Relaxed surfaces of Cu3S2Te (Imm2)

Miller indices refer to the conventional cell with roughly a = 3.8 Å, b = 11.3 Å, c = 5.5 Å. A slab's termination, or an adsorbate's site, needn't be the most stable one. Unless it was free, the lattice is the bulk crystal's, which may come from another functional.

A (011) slab (18 Cu, 12 S and 6 Te atoms), relaxed in r2SCAN with the first 16 atoms held:
36
Lattice="3.6828 0 0 0 12.7003 0 0 0 29.2294" pbc="T T F"
Te 1.841 2.993 12.12
Te 0 9.343 12.12
Cu 1.841 5.521 12.525
Cu 0 11.872 12.525
S 0 5.955 13.726
S 1.841 12.305 13.726
Cu 1.841 1.747 14.357
Cu 0 8.097 14.357
S 0 2.423 15.441
S 1.841 8.773 15.441
Cu 0 4.646 15.525
Cu 1.841 10.996 15.525
Te 1.841 5.415 17.11
Te 0 11.766 17.11
Cu 0 1.594 17.514
Cu 1.841 7.944 17.514
Te 0 6.405 6.903
Cu 1.841 4.864 7.981
Cu 0 8.579 8.262
S 1.841 9.843 8.486
S 0 3.682 8.711
Cu 0 5.865 9.509
Cu 1.841 11.665 9.736
S 0 0.01 10.393
Cu 1.841 8.738 10.435
Cu 0 2.254 10.46
S 1.841 6.508 10.581
S 0 8.463 18.585
S 1.841 1.972 18.788
Cu 1.841 12.453 19.05
Cu 1.841 4.173 19.411
Cu 0 10.615 19.378
S 0 5.02 20.29
Cu 0 7.195 20.436
S 1.841 10.75 20.745
Te 1.841 8.458 21.755

A (011) slab (9 Cu, 6 S and 3 Te atoms), relaxed in r2SCAN with the first 8 atoms held:
18
Lattice="3.6828 0 0 1.8414 6.3502 0 0 0 28.8247" pbc="T T F"
Te 1.841 0.57 11.715
Cu 1.841 3.099 12.12
S 3.683 3.532 13.322
Cu 3.683 5.675 13.952
S 0 0.001 15.036
Cu 3.683 2.224 15.121
Te 1.841 2.993 16.705
Cu 1.841 5.521 17.11
S 3.683 1.164 8.037
Cu 1.841 1.463 9.144
Cu 3.683 3.094 9.272
S 1.841 4.037 10.04
Cu 1.841 6.268 10.007
S 3.683 6.023 18.229
Cu 1.841 1.828 18.984
S 3.683 2.475 20.219
Cu 3.683 5.889 20.417
Te 3.683 0.611 21.79

A (101) slab (15 Cu, 10 S and 5 Te atoms), relaxed in r2SCAN with the first 6 atoms held:
30
Lattice="6.6118 0 0 -3.2594 5.7525 0 0 0 27.3639" pbc="T T F"
S 5.271 1.597 13.266
Te 2.016 3.46 13.285
S -1.209 5.373 13.266
Cu 3.268 5.608 13.845
Cu 3.213 1.347 14.098
Cu -0.412 3.46 14.098
S 3.567 2.14 7.144
S 0.104 4.159 7.144
Te 0.191 0.328 7.553
Cu 1.485 2.548 7.591
Cu 4.242 0.239 8.009
Cu -1.884 3.808 8.009
Te 0.923 1.584 10.051
S 4.353 3.578 10.248
S 0.967 5.551 10.248
Cu 2.21 3.791 10.753
Cu 5.13 1.673 11.045
Cu -1.073 5.289 11.045
S 3.059 1.453 16.324
S -0.244 3.378 16.324
Te 3.105 5.329 16.342
Cu 4.261 3.189 17.203
Cu 0.674 5.28 17.203
Cu 0.977 1.676 17.266
Cu 5.1 1.347 18.912
Cu -1.342 5.102 18.912
Cu 2.033 3.489 19.041
S 4.175 3.277 19.498
S 0.792 5.248 19.498
Te 0.831 1.425 19.846

A (010) slab (9 Cu, 6 S and 3 Te atoms), relaxed in r2SCAN with the first 6 atoms held:
18
Lattice="3.6828 0 0 0 5.5468 0 0 0 29.4348" pbc="T T F"
S 1.841 1.271 12.843
Cu 0 0.001 12.978
Cu 1.841 2.774 14.494
S 0 4.045 14.63
Te 1.841 1.306 16.592
Cu 0 5.092 16.592
S 0 3.95 7.12
Cu 1.841 2.949 7.619
Cu 0 5.492 8.67
S 1.841 1.225 8.959
Cu 1.841 2.324 10.895
Te 0 4.098 10.864
S 0 4.008 18.513
Cu 1.841 2.727 18.709
S 1.841 1.1 20.219
Cu 0 5.326 20.367
Cu 1.841 2.9 21.453
Te 0 4.14 22.628

A (001) slab (30 Cu, 20 S and 10 Te atoms), relaxed in r2SCAN with the first 18 atoms held:
60
Lattice="7.3656 0 0 0 11.425 0 0 0 27.6709" pbc="T T F"
Cu 0 0 12.221
Cu 3.683 0 12.221
Cu 0 3.615 12.677
Cu 3.683 3.615 12.677
Cu 0 7.81 12.677
Cu 3.683 7.81 12.677
S 1.841 3.75 13.947
S 5.524 3.75 13.947
S 1.841 7.675 13.947
S 5.524 7.675 13.947
Te 1.841 0 13.982
Te 5.524 0 13.982
Cu 1.841 5.713 14.994
Cu 5.524 5.713 14.994
Cu 1.841 2.098 15.45
Cu 5.524 2.098 15.45
Cu 1.841 9.327 15.45
Cu 5.524 9.327 15.45
Te 2.256 11.424 7.979
Te 5.109 11.424 7.979
Cu 3.683 2.163 8.189
S 2.021 3.722 8.197
S 5.344 3.722 8.197
S 2.015 7.719 8.2
S 5.35 7.719 8.2
Cu 3.683 9.261 8.162
Cu 0 3.255 8.748
Cu 0 8.201 8.763
Cu 2.069 5.719 9.304
Cu 5.297 5.719 9.304
Cu 1.866 2.294 9.994
Cu 5.5 2.294 9.994
Cu 1.873 9.185 9.979
Cu 5.493 9.185 9.979
S 0 1.943 11.145
Te 0 5.719 11.066
S 0 9.48 11.141
S 3.683 1.948 11.22
S 3.683 9.477 11.226
Te 3.683 5.718 11.26
S 0 1.936 16.634
S 3.683 1.94 16.638
Te 0 5.657 16.832
Te 3.683 5.66 16.837
S 0 9.491 16.771
S 3.683 9.487 16.777
Cu 0 0.022 17.822
Cu 3.683 0.023 17.814
Cu 0 3.524 18.271
Cu 3.683 3.529 18.272
Cu 0 7.878 18.327
Cu 3.683 7.876 18.336
Cu 1.841 5.269 18.774
Cu 5.525 5.269 18.774
Te 1.845 0.566 19.539
Te 5.521 0.566 19.539
S 1.84 7.336 19.463
S 5.526 7.336 19.463
S 1.841 3.059 19.594
S 5.524 3.059 19.594

A (031) slab (15 Cu, 10 S and 5 Te atoms), relaxed in r2SCAN with the first 6 atoms held:
30
Lattice="3.6828 0 0 1.8414 10.0925 0 0 0 27.8437" pbc="T T F"
Cu 1.841 3.25 13.409
Cu 3.683 7.1 13.508
Cu 3.683 0.153 13.827
S 1.841 8.071 14.338
S 1.841 1.276 14.435
Te 3.683 4.702 14.406
Te 1.844 5.7 7.672
S 3.684 9.167 8.02
S 3.686 2.38 8.072
Cu 1.844 1.239 8.223
Cu 1.843 8.058 8.478
Cu 3.685 4.481 8.885
Cu 3.685 8.735 10.258
Cu 3.684 2.475 10.355
Cu 1.844 5.703 10.389
S 1.843 3.515 11.209
Te 3.684 0.114 11.305
S 3.686 6.743 11.281
Cu 1.838 7.862 16.54
Cu 1.838 1.62 16.64
Cu 3.681 4.75 16.945
S 3.679 2.597 17.443
S 1.839 5.863 17.511
Te 3.68 9.307 17.547
Cu 3.679 2.542 19.698
Cu 1.838 6.247 19.739
Cu 3.678 9.475 20.096
S 3.679 7.305 20.31
S 3.678 0.498 20.51
Te 1.837 3.919 20.819

A (021) slab (36 Cu, 24 S and 12 Te atoms), relaxed in r2SCAN with the first 28 atoms held:
72
Lattice="7.3656 0 0 0 15.9248 0 0 0 25.959" pbc="T T F"
S 1.841 3.576 10.87
S 5.524 3.576 10.87
Cu 0 9.468 11.109
Cu 3.683 9.468 11.109
Te 0 6.94 11.517
Te 3.683 6.94 11.517
Cu 1.841 12.488 12.043
Cu 5.524 12.488 12.043
S 1.841 10.256 12.115
S 5.524 10.256 12.115
Cu 0 15.608 12.244
Cu 3.683 15.608 12.244
S 0 13.47 12.86
S 3.683 13.47 12.86
Cu 1.841 3.438 13.099
Cu 5.524 3.438 13.099
Te 1.841 0.91 13.507
Te 5.524 0.91 13.507
Cu 0 6.458 14.032
Cu 3.683 6.458 14.032
S 0 4.226 14.105
S 3.683 4.226 14.105
Cu 1.841 9.577 14.233
Cu 5.524 9.577 14.233
S 1.841 7.44 14.85
S 5.524 7.44 14.85
Cu 0 13.332 15.089
Cu 3.683 13.332 15.089
Te 4.154 2.893 7.267
Te 6.895 2.893 7.267
S 1.841 6.378 8.027
S 5.524 6.437 8.081
Cu 0.001 5.15 8.302
Cu 3.682 5.15 8.302
Cu 1.841 8.482 8.631
Cu 5.524 8.543 8.639
S 0.013 9.682 8.841
S 3.67 9.682 8.841
Te 5.524 13.114 9.197
Te 1.841 13.191 9.162
Cu 0.015 2.843 9.809
Cu 3.668 2.843 9.809
Cu 0.053 11.648 9.947
Cu 3.63 11.648 9.947
Cu 5.524 15.437 10.012
S 0.002 0.605 10.184
S 3.681 0.605 10.184
Cu 1.841 5.707 10.185
Cu 5.524 5.71 10.204
Cu 1.841 15.392 10.289
Te 0 10.794 15.56
Te 3.683 10.794 15.56
Cu 5.524 0.572 16.05
S 1.841 14.278 15.995
S 5.524 14.284 15.983
Cu 1.841 0.567 16.059
Cu 3.684 3.741 16.298
Cu 7.364 3.741 16.298
S 0 1.577 16.64
S 3.683 1.577 16.64
Cu 5.524 12.348 17
Cu 1.841 12.35 17.019
Cu 1.841 7.382 17.103
Cu 5.524 7.383 17.101
Te 1.841 4.88 17.648
Te 5.524 4.881 17.654
S 0 8.262 17.897
S 3.683 8.262 17.897
Cu 3.685 10.418 18.206
Cu 7.363 10.418 18.206
S 1.841 11.375 18.948
S 5.524 11.393 18.94

A (121) slab (15 Cu, 10 S and 5 Te atoms), relaxed in r2SCAN with the first 10 atoms held:
30
Lattice="6.6118 0 0 1.301 6.5297 0 0 0 26.9783" pbc="T T F"
Cu 5.777 2.63 11.321
S 1.3 3.094 11.74
Cu 1.437 5.185 12.536
S 3.495 6.051 12.585
Cu 2.097 1.659 13.254
Te 4.525 2.422 13.531
Cu 4.751 4.912 14.024
S 6.886 5.376 14.442
Cu 5.722 0.936 15.239
S 1.168 1.803 15.288
S 5.649 2.017 6.602
Cu 0.312 0.857 7.923
Cu 3.94 1.687 7.885
Cu 5.598 3.434 8.231
Te 1.009 4.94 8.464
S 2.25 0.956 8.972
Cu 2.398 3.075 9.748
S 4.452 3.881 10.033
Cu 4.355 6.066 10.51
Te 5.579 0.061 10.692
Cu 1.086 3.968 16.021
Te 3.498 4.83 16.157
Cu 2.253 0.753 16.969
S 4.475 1.242 17.143
Cu 4.586 3.32 18.009
Cu 6.956 6.141 17.989
S 6.725 3.939 18.064
Cu 2.128 3.008 18.311
Te 1.253 0.059 19.219
S 3.37 4.275 19.68

A (051) slab (15 Cu, 10 S and 5 Te atoms), relaxed in r2SCAN with the first 11 atoms held:
30
Lattice="3.6828 0 0 1.8414 14.9975 0 0 0 24.4375" pbc="T T F"
Cu 1.841 14.577 10.298
Te 1.841 1.207 10.969
Cu 3.683 11.635 11.356
Cu 1.841 8.493 11.702
S 1.841 12.861 11.714
S 3.683 9.616 12.31
Cu 3.683 4.708 12.411
Te 1.841 6.336 13.082
Cu 1.841 1.766 13.468
S 3.683 2.992 13.827
Cu 1.841 13.621 13.814
S 1.841 2.628 7.307
Cu 3.683 1.566 7.492
S 1.841 14.452 8.016
Te 3.683 11.022 8.428
Cu 3.683 13.489 8.68
Cu 1.841 3.295 9.395
Cu 1.841 9.812 9.56
S 1.841 7.583 9.659
Cu 3.683 6.44 9.927
S 3.683 4.298 10.223
Cu 3.683 9.917 14.522
S 3.683 14.756 14.469
Te 1.841 11.574 15.309
S 1.841 5.541 15.547
Cu 3.683 4.202 15.76
Cu 1.841 7.657 16.064
Cu 1.841 1.134 16.189
S 3.683 8.754 16.378
Te 3.683 2.317 17.45

A (112) slab (15 Cu, 10 S and 5 Te atoms), relaxed in r2SCAN with the first 12 atoms held:
30
Lattice="6.6118 0 0 -2.2337 8.1149 0 0 0 24.8411" pbc="T T F"
S 1.025 0.025 10.739
Cu 2.187 1.938 10.856
Cu 5.502 0.461 11.186
Te 2.016 6.376 11.48
S 5.271 4.644 12.166
Cu -0.412 6.683 12.232
S 2.051 2.815 12.914
Cu 3.213 4.727 13.031
Cu -0.084 3.251 13.361
Te 5.276 1.051 13.655
S -0.315 7.434 14.341
Cu 2.847 1.357 14.407
Te 0.206 1.441 7.304
S 0.941 7.214 7.881
Cu 4.642 0.621 8.305
Cu -1.15 7.411 8.599
S 4.368 5.475 8.654
Cu 2.234 5.795 8.927
Te 0.937 3.434 9.121
Cu 5.16 3.975 10.016
S 4.257 1.914 10.081
S 3.156 5.674 15.051
Cu 1.001 5.894 15.111
Cu 4.334 7.591 15.386
Te -0.195 3.852 15.933
Cu 3.914 3.88 15.964
Cu 4.609 0.893 16.235
S 2.895 2.131 16.691
Cu 0.796 1.646 16.755
S 6.146 0.078 17.512
